Relaxed structures: Sr5Ir3O12

In Sr5Ir3O12, one Ir atom in 6 was replaced by Mo, Ru or Pt. All runs used one cell of 40 atoms, in which the atoms and the lattice relaxed.

Sr5Ir3O12 (P-62m), relaxed in r2SCAN:
{"group": "P-62m", "cell": {"a": 9.844, "c": 3.269}, "sites": [["Ir", "3g", 0, 0.3357, 0.5], ["O", "3f", 0, 0.2119, 0], ["O", "3f", 0, 0.4563, 0], ["O", "6k", 0.2112, 0.7691, 0.5], ["Sr", "2c", "1/3", "2/3", 0], ["Sr", "3f", 0, 0.7189, 0]]}

Sr5Ir3O12 (P-62m), relaxed in PBEsol:
{"group": "P-62m", "cell": {"a": 9.768, "c": 3.261}, "sites": [["Ir", "3g", 0, 0.3349, 0.5], ["O", "3f", 0, 0.2112, 0], ["O", "3f", 0, 0.4557, 0], ["O", "6k", 0.2102, 0.7676, 0.5], ["Sr", "2c", "1/3", "2/3", 0], ["Sr", "3f", 0, 0.7185, 0]]}

Sr5Ir3O12 (P-62m), relaxed in r2SCAN+D3(BJ):
{"group": "P-62m", "cell": {"a": 9.803, "c": 3.261}, "sites": [["Ir", "3g", 0, 0.3356, 0.5], ["O", "3f", 0, 0.2112, 0], ["O", "3f", 0, 0.4566, 0], ["O", "6k", 0.2109, 0.7685, 0.5], ["Sr", "2c", "1/3", "2/3", 0], ["Sr", "3f", 0, 0.7191, 0]]}

Sr5Ir3O12 (P-62m), relaxed in HSE06:
{"group": "P-62m", "cell": {"a": 9.857, "c": 3.238}, "sites": [["Ir", "3g", 0, 0.337, 0.5], ["O", "3f", 0, 0.2138, 0], ["O", "3f", 0, 0.4553, 0], ["O", "6k", 0.2117, 0.7705, 0.5], ["Sr", "2c", "1/3", "2/3", 0], ["Sr", "3f", 0, 0.7195, 0]]}

Mo substituting for Ir in Sr5Ir3O12 (P-62m), 1 in 6, spin-polarized, relaxed in r2SCAN (doubtful: the cells may be in different spin or electronic states, so their differences needn't come from the stated change):
{"group": "Amm2", "cell": {"a": 6.576, "b": 17.038, "c": 9.88}, "sites": [["Ir", "2b", 0.5, 0, 0.6642], ["Ir", "4d", 0, 0.1678, 0.1681], ["Ir", "4e", 0.5, 0.1683, 0.1685], ["Mo", "2a", 0, 0, 0.6572], ["O", "4c", 0.2462, 0, 0.538], ["O", "4c", 0.2525, 0, 0.79], ["O", "4d", 0, 0.1066, 0.3381], ["O", "4d", 0, 0.1103, 0.677], ["O", "4d", 0, 0.2212, 0.9902], ["O", "4e", 0.5, 0.1077, 0.3346], ["O", "4e", 0.5, 0.1137, 0.6707], ["O", "4e", 0.5, 0.2206, 0.9931], ["O", "8f", 0.2517, 0.2299, 0.2287], ["O", "8f", 0.2518, 0.1055, 0.1062], ["Sr", "4c", 0.2488, 0, 0.28], ["Sr", "8f", 0.2493, 0.1677, 0.4988], ["Sr", "8f", 0.2511, 0.1401, 0.8619]]}

Mo substituting for Ir in Sr5Ir3O12 (P-62m), 1 in 6, spin-polarized, relaxed in PBEsol (doubtful: the cells may be in different spin or electronic states, so their differences needn't come from the stated change):
{"group": "Amm2", "cell": {"a": 6.53, "b": 16.933, "c": 9.796}, "sites": [["Ir", "2b", 0.5, 0, 0.6662], ["Ir", "4d", 0, 0.1677, 0.1679], ["Ir", "4e", 0.5, 0.1677, 0.1679], ["Mo", "2a", 0, 0, 0.6587], ["O", "4c", 0.2419, 0, 0.5409], ["O", "4c", 0.2445, 0, 0.7911], ["O", "4d", 0, 0.1054, 0.3382], ["O", "4d", 0, 0.1118, 0.6761], ["O", "4d", 0, 0.2211, 0.9888], ["O", "4e", 0.5, 0.1057, 0.3379], ["O", "4e", 0.5, 0.1157, 0.6722], ["O", "4e", 0.5, 0.2215, 0.989], ["O", "8f", 0.2499, 0.2287, 0.228], ["O", "8f", 0.2502, 0.1057, 0.1061], ["Sr", "4c", 0.2505, 0, 0.2798], ["Sr", "8f", 0.2508, 0.1678, 0.4983], ["Sr", "8f", 0.2519, 0.1408, 0.8615]]}

Mo substituting for Ir in Sr5Ir3O12 (P-62m), 1 in 6, spin-polarized, relaxed in r2SCAN+D3(BJ) (doubtful: the cells may be in different spin or electronic states, so their differences needn't come from the stated change):
{"group": "Amm2", "cell": {"a": 6.558, "b": 16.97, "c": 9.84}, "sites": [["Ir", "2b", 0.5, 0, 0.6643], ["Ir", "4d", 0, 0.1678, 0.168], ["Ir", "4e", 0.5, 0.1683, 0.1684], ["Mo", "2a", 0, 0, 0.6574], ["O", "4c", 0.2465, 0, 0.5377], ["O", "4c", 0.2518, 0, 0.7907], ["O", "4d", 0, 0.1064, 0.3384], ["O", "4d", 0, 0.1107, 0.6767], ["O", "4d", 0, 0.2214, 0.9898], ["O", "4e", 0.5, 0.1075, 0.3351], ["O", "4e", 0.5, 0.1141, 0.6709], ["O", "4e", 0.5, 0.2208, 0.9926], ["O", "8f", 0.2516, 0.23, 0.2288], ["O", "8f", 0.2518, 0.1052, 0.1058], ["Sr", "4c", 0.2489, 0, 0.2798], ["Sr", "8f", 0.2493, 0.1677, 0.4989], ["Sr", "8f", 0.2511, 0.14, 0.8619]]}

Ru substituting for Ir in Sr5Ir3O12 (P-62m), 1 in 6, spin-polarized, relaxed in r2SCAN (doubtful: the cells may be in different spin or electronic states, so their differences needn't come from the stated change):
{"group": "Amm2", "cell": {"a": 6.574, "b": 17.006, "c": 9.871}, "sites": [["Ir", "2b", 0.5, 0, 0.6629], ["Ir", "4d", 0, 0.1682, 0.1676], ["Ir", "4e", 0.5, 0.1683, 0.1676], ["O", "4c", 0.2536, 0, 0.539], ["O", "4c", 0.2548, 0, 0.7897], ["O", "4d", 0, 0.1074, 0.3346], ["O", "4d", 0, 0.1144, 0.6737], ["O", "4d", 0, 0.2208, 0.9928], ["O", "4e", 0.5, 0.1077, 0.3339], ["O", "4e", 0.5, 0.1139, 0.6723], ["O", "4e", 0.5, 0.2207, 0.9933], ["O", "8f", 0.2501, 0.1053, 0.1059], ["O", "8f", 0.2505, 0.2298, 0.2284], ["Ru", "2a", 0, 0, 0.6632], ["Sr", "4c", 0.2499, 0, 0.2821], ["Sr", "8f", 0.2489, 0.1658, 0.5019], ["Sr", "8f", 0.2492, 0.1391, 0.859]]}

Ru substituting for Ir in Sr5Ir3O12 (P-62m), 1 in 6, spin-polarized, relaxed in PBEsol (doubtful: the cells may be in different spin or electronic states, so their differences needn't come from the stated change):
{"group": "Amm2", "cell": {"a": 6.533, "b": 16.868, "c": 9.793}, "sites": [["Ir", "2b", 0.5, 0, 0.6639], ["Ir", "4d", 0, 0.1679, 0.1674], ["Ir", "4e", 0.5, 0.1679, 0.1673], ["O", "4c", 0.2501, 0, 0.5415], ["O", "4c", 0.2509, 0, 0.7894], ["O", "4d", 0, 0.1061, 0.3365], ["O", "4d", 0, 0.1148, 0.6745], ["O", "4d", 0, 0.2212, 0.9898], ["O", "4e", 0.5, 0.1062, 0.3366], ["O", "4e", 0.5, 0.1155, 0.6733], ["O", "4e", 0.5, 0.2213, 0.9898], ["O", "8f", 0.2499, 0.1055, 0.1059], ["O", "8f", 0.25, 0.229, 0.2275], ["Ru", "2a", 0, 0, 0.6638], ["Sr", "4c", 0.2502, 0, 0.2821], ["Sr", "8f", 0.2495, 0.1661, 0.501], ["Sr", "8f", 0.2498, 0.1398, 0.8595]]}

Ru substituting for Ir in Sr5Ir3O12 (P-62m), 1 in 6, spin-polarized, relaxed in r2SCAN+D3(BJ) (doubtful: the cells may be in different spin or electronic states, so their differences needn't come from the stated change):
{"group": "Amm2", "cell": {"a": 6.556, "b": 16.939, "c": 9.832}, "sites": [["Ir", "2b", 0.5, 0, 0.6631], ["Ir", "4d", 0, 0.1681, 0.1675], ["Ir", "4e", 0.5, 0.1683, 0.1676], ["O", "4c", 0.2536, 0, 0.5388], ["O", "4c", 0.2547, 0, 0.7903], ["O", "4d", 0, 0.1071, 0.3353], ["O", "4d", 0, 0.1146, 0.6738], ["O", "4d", 0, 0.2211, 0.9921], ["O", "4e", 0.5, 0.1075, 0.3341], ["O", "4e", 0.5, 0.1141, 0.6724], ["O", "4e", 0.5, 0.2208, 0.993], ["O", "8f", 0.2503, 0.105, 0.1055], ["O", "8f", 0.2508, 0.2299, 0.2286], ["Ru", "2a", 0, 0, 0.6633], ["Sr", "4c", 0.2495, 0, 0.2818], ["Sr", "8f", 0.2487, 0.1658, 0.5017], ["Sr", "8f", 0.249, 0.1392, 0.8592]]}

Ru substituting for Ir in Sr5Ir3O12 (P-62m), 1 in 6, spin-polarized, relaxed in HSE06 (doubtful):
{"group": "Amm2", "cell": {"a": 6.537, "b": 17.016, "c": 9.878}, "sites": [["Ir", "2b", 0.5, 0, 0.663], ["Ir", "4d", 0, 0.1679, 0.1674], ["Ir", "4e", 0.5, 0.1684, 0.1677], ["O", "4c", 0.2551, 0, 0.7892], ["O", "4c", 0.2554, 0, 0.5392], ["O", "4d", 0, 0.1078, 0.3345], ["O", "4d", 0, 0.1136, 0.6735], ["O", "4d", 0, 0.2207, 0.9933], ["O", "4e", 0.5, 0.1088, 0.3306], ["O", "4e", 0.5, 0.1124, 0.6722], ["O", "4e", 0.5, 0.2195, 0.9966], ["O", "8f", 0.2515, 0.1055, 0.1061], ["O", "8f", 0.2526, 0.2297, 0.2281], ["Ru", "2a", 0, 0, 0.6633], ["Sr", "4c", 0.2482, 0, 0.2823], ["Sr", "8f", 0.2475, 0.1658, 0.5021], ["Sr", "8f", 0.2481, 0.139, 0.8589]]}

Pt substituting for Ir in Sr5Ir3O12 (P-62m), 1 in 6, relaxed in r2SCAN:
{"group": "Amm2", "cell": {"a": 6.538, "b": 17.088, "c": 9.85}, "sites": [["Ir", "2a", 0, 0, 0.3347], ["Ir", "4d", 0, 0.1679, 0.8323], ["Ir", "4e", 0.5, 0.1681, 0.8322], ["O", "4c", 0.2473, 0, 0.4578], ["O", "4c", 0.248, 0, 0.2087], ["O", "4d", 0, 0.1054, 0.6648], ["O", "4d", 0, 0.1138, 0.3271], ["O", "4d", 0, 0.2214, 0.0086], ["O", "4e", 0.5, 0.1055, 0.6647], ["O", "4e", 0.5, 0.1189, 0.3264], ["O", "4e", 0.5, 0.2211, 0.009], ["O", "8f", 0.2495, 0.2277, 0.7714], ["O", "8f", 0.2502, 0.1062, 0.8944], ["Pt", "2b", 0.5, 0, 0.334], ["Sr", "4c", 0.25, 0, 0.7193], ["Sr", "8f", 0.2509, 0.1409, 0.1412], ["Sr", "8f", 0.251, 0.166, 0.5001]]}

Pt substituting for Ir in Sr5Ir3O12 (P-62m), 1 in 6, relaxed in PBEsol:
{"group": "Amm2", "cell": {"a": 6.524, "b": 16.959, "c": 9.774}, "sites": [["Ir", "2a", 0, 0, 0.3341], ["Ir", "4d", 0, 0.1675, 0.8327], ["Ir", "4e", 0.5, 0.1676, 0.8326], ["O", "4c", 0.2474, 0, 0.4572], ["O", "4c", 0.2479, 0, 0.2082], ["O", "4d", 0, 0.1048, 0.6637], ["O", "4d", 0, 0.1147, 0.3266], ["O", "4d", 0, 0.2217, 0.01], ["O", "4e", 0.5, 0.1049, 0.6636], ["O", "4e", 0.5, 0.1194, 0.3262], ["O", "4e", 0.5, 0.2214, 0.0104], ["O", "8f", 0.2496, 0.2275, 0.7717], ["O", "8f", 0.2502, 0.1058, 0.8947], ["Pt", "2b", 0.5, 0, 0.3335], ["Sr", "4c", 0.25, 0, 0.7191], ["Sr", "8f", 0.2508, 0.1412, 0.1413], ["Sr", "8f", 0.2509, 0.1661, 0.5001]]}

Pt substituting for Ir in Sr5Ir3O12 (P-62m), 1 in 6, relaxed in r2SCAN+D3(BJ):
{"group": "Amm2", "cell": {"a": 6.522, "b": 17.016, "c": 9.808}, "sites": [["Ir", "2a", 0, 0, 0.3346], ["Ir", "4d", 0, 0.1679, 0.8324], ["Ir", "4e", 0.5, 0.168, 0.8323], ["O", "4c", 0.2474, 0, 0.4582], ["O", "4c", 0.248, 0, 0.208], ["O", "4d", 0, 0.1052, 0.6644], ["O", "4d", 0, 0.1141, 0.327], ["O", "4d", 0, 0.2216, 0.0092], ["O", "4e", 0.5, 0.1053, 0.6643], ["O", "4e", 0.5, 0.1192, 0.3264], ["O", "4e", 0.5, 0.2213, 0.0096], ["O", "8f", 0.2495, 0.2279, 0.7713], ["O", "8f", 0.2503, 0.1059, 0.8947], ["Pt", "2b", 0.5, 0, 0.3339], ["Sr", "4c", 0.2501, 0, 0.7196], ["Sr", "8f", 0.2509, 0.1408, 0.1411], ["Sr", "8f", 0.251, 0.166, 0.5002]]}

Pt substituting for Ir in Sr5Ir3O12 (P-62m), 1 in 6, relaxed in HSE06:
{"group": "Amm2", "cell": {"a": 6.488, "b": 17.099, "c": 9.87}, "sites": [["Ir", "2a", 0, 0, 0.3336], ["Ir", "4d", 0, 0.1687, 0.832], ["Ir", "4e", 0.5, 0.1687, 0.8321], ["O", "4c", 0.2466, 0, 0.4561], ["O", "4c", 0.2469, 0, 0.2087], ["O", "4d", 0, 0.105, 0.6686], ["O", "4d", 0, 0.1127, 0.3281], ["O", "4d", 0, 0.2198, 0.0083], ["O", "4e", 0.5, 0.1068, 0.6656], ["O", "4e", 0.5, 0.1185, 0.3265], ["O", "4e", 0.5, 0.2214, 0.0073], ["O", "8f", 0.2494, 0.2277, 0.7723], ["O", "8f", 0.2519, 0.1071, 0.8935], ["Pt", "2b", 0.5, 0, 0.3331], ["Sr", "4c", 0.2519, 0, 0.7189], ["Sr", "8f", 0.2514, 0.1657, 0.5003], ["Sr", "8f", 0.2519, 0.1404, 0.1412]]}
